Relaxed structures: P4/nmm BaHfN2(001) on F-43m InP(100)

2 cells of BaHfN2(001) on 2 of InP(100), with [1-10] along [001]; the film is strained by +0.9% and +0.9% in the plane and −0.8% along its normal. The learned potential PET-MAD placed the film on the substrate, for up to three pairs of terminations. DFT then relaxed up to 6 Å on each side of the interface, with the rest of the substrate held and the rest of the film rigid, and the same atoms of each slab alone.

The interface (12 Ba, 12 Hf, 16 In, 24 N and 16 P atoms), relaxed in r2SCAN+rVV10:
80
Lattice="4.162 4.162 0 -4.162 4.162 0 0 0 60.48" pbc="T T F"
In -0.001 0.005 7.128
P 0.001 2.387 7.335
P 0.001 5.946 7.333
In -2.08 6.242 8.888
In 2.078 6.242 8.889
P -2.088 4.161 10.376
P 2.088 4.16 10.377
In 0 0 11.84
In 0 4.162 11.84
P 0 2.081 13.311
P 0 6.243 13.311
In -2.081 2.081 14.783
In 2.081 2.081 14.783
P -2.081 4.162 16.254
P 2.081 4.162 16.254
In 0 0 17.726
In 0 4.162 17.726
P 0 2.081 19.197
P 0 6.243 19.197
In -2.081 2.081 20.669
In 2.081 2.081 20.669
P -2.081 4.162 22.14
P 2.081 4.162 22.14
In 0 0 23.612
In 0 4.162 23.612
P -0.001 2.085 25.075
P -0.001 6.238 25.082
In -2.077 2.079 26.547
In 2.075 2.079 26.547
P -2.334 4.158 28.092
P 2.331 4.158 28.092
In -0.001 4.206 28.888
Ba -2.032 2.066 30.821
Ba 2.031 2.068 30.822
N -0.001 4.26 31.073
N -0.003 0.322 31.279
Hf -0.002 4.284 33.103
Hf -0.002 0.151 33.175
N -2.056 4.303 33.839
N 2.053 4.303 33.839
N -0.002 6.347 33.795
N -0.002 2.246 33.877
Hf -2.087 2.22 34.527
Hf 2.084 2.219 34.527
N -2.083 2.22 36.498
N 2.079 2.22 36.498
Ba -0.002 0.139 36.703
Ba -0.002 4.301 36.703
Ba -2.083 2.22 39.225
Ba 2.079 2.22 39.225
N -0.002 0.139 39.431
N -0.002 4.301 39.431
Hf -0.002 0.139 41.408
Hf -0.002 4.301 41.408
N -0.002 2.221 42.11
N -2.083 4.301 42.107
N 2.079 4.301 42.107
N -0.002 6.383 42.11
Hf -2.083 2.22 42.808
Hf 2.079 2.22 42.808
N -2.083 2.22 44.785
N 2.079 2.22 44.785
Ba -0.002 0.139 44.991
Ba -0.002 4.301 44.991
Ba -2.083 2.22 47.513
Ba 2.079 2.22 47.513
N -0.002 0.139 47.719
N -0.002 4.301 47.719
Hf -0.001 0.139 49.691
Hf -0.001 4.301 49.691
N -0.001 2.219 50.385
N -2.082 4.301 50.385
N 2.08 4.301 50.385
N -0.001 6.382 50.385
Hf -2.083 2.219 51.089
Hf 2.08 2.219 51.089
N -2.084 2.217 53.046
N 2.078 2.217 53.046
Ba 0.003 0.137 53.361
Ba 0.003 4.3 53.361

The strained slab of P4/nmm BaHfN2(001) alone (12 Ba, 12 Hf and 24 N atoms), relaxed in r2SCAN+rVV10:
48
Lattice="4.162 4.162 0 -4.162 4.162 0 0 0 35.84" pbc="T T F"
Ba -2.059 2.24 6.727
Ba 2.106 2.249 6.722
N -0.022 0.12 6.992
N -0.012 4.285 6.992
Hf -0.002 0.137 8.949
Hf -0.002 4.299 8.949
N -0.002 2.22 9.652
N -2.082 4.299 9.651
N 2.08 4.299 9.652
N -0.002 6.381 9.652
Hf 2.079 2.218 10.35
Hf -2.083 2.218 10.35
N -2.084 2.218 12.319
N 2.078 2.218 12.319
Ba -0.003 0.137 12.525
Ba -0.003 4.299 12.525
Ba -2.084 2.218 15.047
Ba 2.078 2.218 15.047
N -0.003 0.137 15.253
N -0.003 4.299 15.253
Hf -0.003 0.137 17.229
Hf -0.003 4.299 17.229
N -0.003 2.219 17.931
N -2.084 4.299 17.928
N 2.078 4.299 17.928
N -0.003 6.381 17.931
Hf -2.084 2.218 18.63
Hf 2.078 2.218 18.63
N -2.084 2.218 20.607
N 2.078 2.218 20.607
Ba -0.003 0.137 20.812
Ba -0.003 4.299 20.812
Ba -2.084 2.218 23.334
Ba 2.078 2.218 23.334
N -0.003 0.137 23.54
N -0.003 4.299 23.54
Hf -0.001 0.137 25.512
Hf -0.001 4.299 25.512
N -0.002 2.217 26.207
N -2.083 4.298 26.206
N 2.079 4.298 26.206
N -0.002 6.379 26.207
Hf -2.083 2.217 26.911
Hf 2.079 2.217 26.911
N -2.085 2.215 28.867
N 2.077 2.215 28.867
Ba 0.002 0.135 29.183
Ba 0.002 4.297 29.183

The interface (12 Ba, 12 Hf, 16 In, 24 N and 16 P atoms), relaxed in r2SCAN+rVV10:
80
Lattice="4.162 4.162 0 -4.162 4.162 0 0 0 60.48" pbc="T T F"
P 0.004 6.188 6.601
In -1.606 6.25 8.423
In 1.603 6.253 8.434
P -2.086 4.17 9.835
P 2.081 4.167 9.832
In -0.003 0.025 11.33
In -0.002 4.137 11.326
P 0 2.081 12.794
P 0 6.243 12.794
In -2.081 2.081 14.266
In 2.081 2.081 14.266
P -2.081 4.162 15.737
P 2.081 4.162 15.737
In 0 0 17.209
In 0 4.162 17.209
P 0 2.081 18.68
P 0 6.243 18.68
In -2.081 2.081 20.152
In 2.081 2.081 20.152
P -2.081 4.162 21.624
P 2.081 4.162 21.624
In 0 0 23.095
In 0 4.162 23.095
P 0 2.081 24.567
P 0 6.243 24.567
In -2.042 2.052 26.046
In 2.042 2.051 26.045
P -1.864 4.151 27.528
P 1.862 4.15 27.526
In -0.001 8.004 28.486
In 0 5.208 29.191
P -0.021 1.641 30.112
Ba 2.179 3.371 31.344
Ba -2.199 3.377 31.35
N -0.008 5.197 31.646
N -0.008 1.295 31.793
Hf -0.008 5.313 33.635
Hf -0.009 1.222 33.728
N -0.008 7.418 34.317
N -2.078 5.34 34.398
N 2.061 5.34 34.4
N -0.008 3.268 34.458
Hf -2.101 3.262 35.083
Hf 2.084 3.262 35.083
N -2.089 3.261 37.052
N 2.073 3.261 37.052
Ba -0.009 1.18 37.258
Ba -0.009 5.342 37.258
Ba -2.09 3.261 39.78
Ba 2.072 3.261 39.78
N -0.009 1.18 39.986
N -0.009 5.342 39.986
Hf -0.009 1.18 41.962
Hf -0.009 5.342 41.962
N -0.009 3.261 42.664
N -2.09 5.342 42.662
N 2.072 5.342 42.662
N -0.009 7.423 42.664
Hf -2.09 3.261 43.363
Hf 2.072 3.261 43.363
N -2.089 3.261 45.34
N 2.073 3.261 45.34
Ba -0.009 1.18 45.546
Ba -0.009 5.342 45.546
Ba -2.09 3.261 48.068
Ba 2.072 3.261 48.068
N -0.009 1.18 48.274
N -0.009 5.342 48.274
Hf -0.007 1.18 50.246
Hf -0.007 5.342 50.246
N -0.008 3.26 50.94
N -2.089 5.341 50.939
N 2.073 5.341 50.939
N -0.008 7.422 50.94
Hf -2.089 3.26 51.644
Hf 2.073 3.26 51.644
N -2.091 3.258 53.601
N 2.071 3.258 53.601
Ba -0.004 1.178 53.916
Ba -0.004 5.34 53.916
